Relaxed surfaces of TiTe5 (P2/m)

Miller indices refer to the conventional cell with roughly a = 6.2 Å, b = 4.0 Å, c = 7.4 Å, beta = 93.0°. A slab's termination, or an adsorbate's site, needn't be the most stable one. Unless it was free, the lattice is the bulk crystal's, which may come from another functional.

A (100) slab (10 Te and 2 Ti atoms), relaxed in r2SCAN+rVV10:
12
Lattice="4.0022 0 0 0 7.2133 0 0 0 24.6087" pbc="T T F"
Te 0 2.15 7.33
Te 2.001 6.151 7.437
Te 2.001 3.629 8.984
Ti 0 0.004 9.13
Te 2.001 1.141 10.713
Te 0 4.996 10.748
Te 0 2.383 13.86
Te 2.001 6.238 13.896
Ti 0 0.162 15.479
Te 2.001 3.75 15.625
Te 2.001 1.228 17.172
Te 0 5.229 17.279
